Relaxed structures: Fm-3m Au(111) on P42/mnm TiO2(110)

8 cells of Au(111) on 3 of TiO2(110), with [10-1] along [001]; the film is strained by +1.7% and −3.4% in the plane and +1.2% along its normal. The learned potential PET-MAD placed the film on the substrate, for up to three pairs of terminations. DFT then relaxed up to 6 Å on each side of the interface, with the rest of the substrate held and the rest of the film rigid, and the same atoms of each slab alone.

The strained slab of Fm-3m Au(111) alone (Au40), relaxed in r2SCAN+rVV10:
40
Lattice="2.9574 0 0 0 19.463 0 0 0 23.04" pbc="T T F"
Au 2.459 0.886 6.708
Au 0.981 3.319 6.707
Au 2.46 5.752 6.709
Au 0.981 8.185 6.707
Au 2.46 10.618 6.706
Au 0.981 13.05 6.707
Au 2.459 15.483 6.707
Au 0.981 17.916 6.708
Au 0.981 1.651 9.134
Au 2.459 4.083 9.134
Au 0.981 6.517 9.134
Au 2.459 8.95 9.134
Au 0.981 11.382 9.133
Au 2.459 13.815 9.133
Au 0.981 16.247 9.134
Au 2.459 18.68 9.134
Au 2.461 2.429 11.518
Au 0.983 4.862 11.518
Au 2.461 7.295 11.518
Au 0.983 9.728 11.518
Au 2.461 12.161 11.518
Au 0.983 14.594 11.518
Au 2.461 17.027 11.518
Au 0.983 19.46 11.518
Au 2.463 0.798 13.919
Au 0.984 3.231 13.919
Au 2.463 5.664 13.919
Au 0.984 8.097 13.919
Au 2.463 10.53 13.919
Au 0.984 12.963 13.919
Au 2.463 15.396 13.919
Au 0.984 17.828 13.919
Au 0.986 1.603 16.382
Au 2.464 4.036 16.382
Au 0.986 6.468 16.382
Au 2.464 8.901 16.382
Au 0.986 11.334 16.382
Au 2.464 13.767 16.382
Au 0.986 16.2 16.382
Au 2.464 18.633 16.382
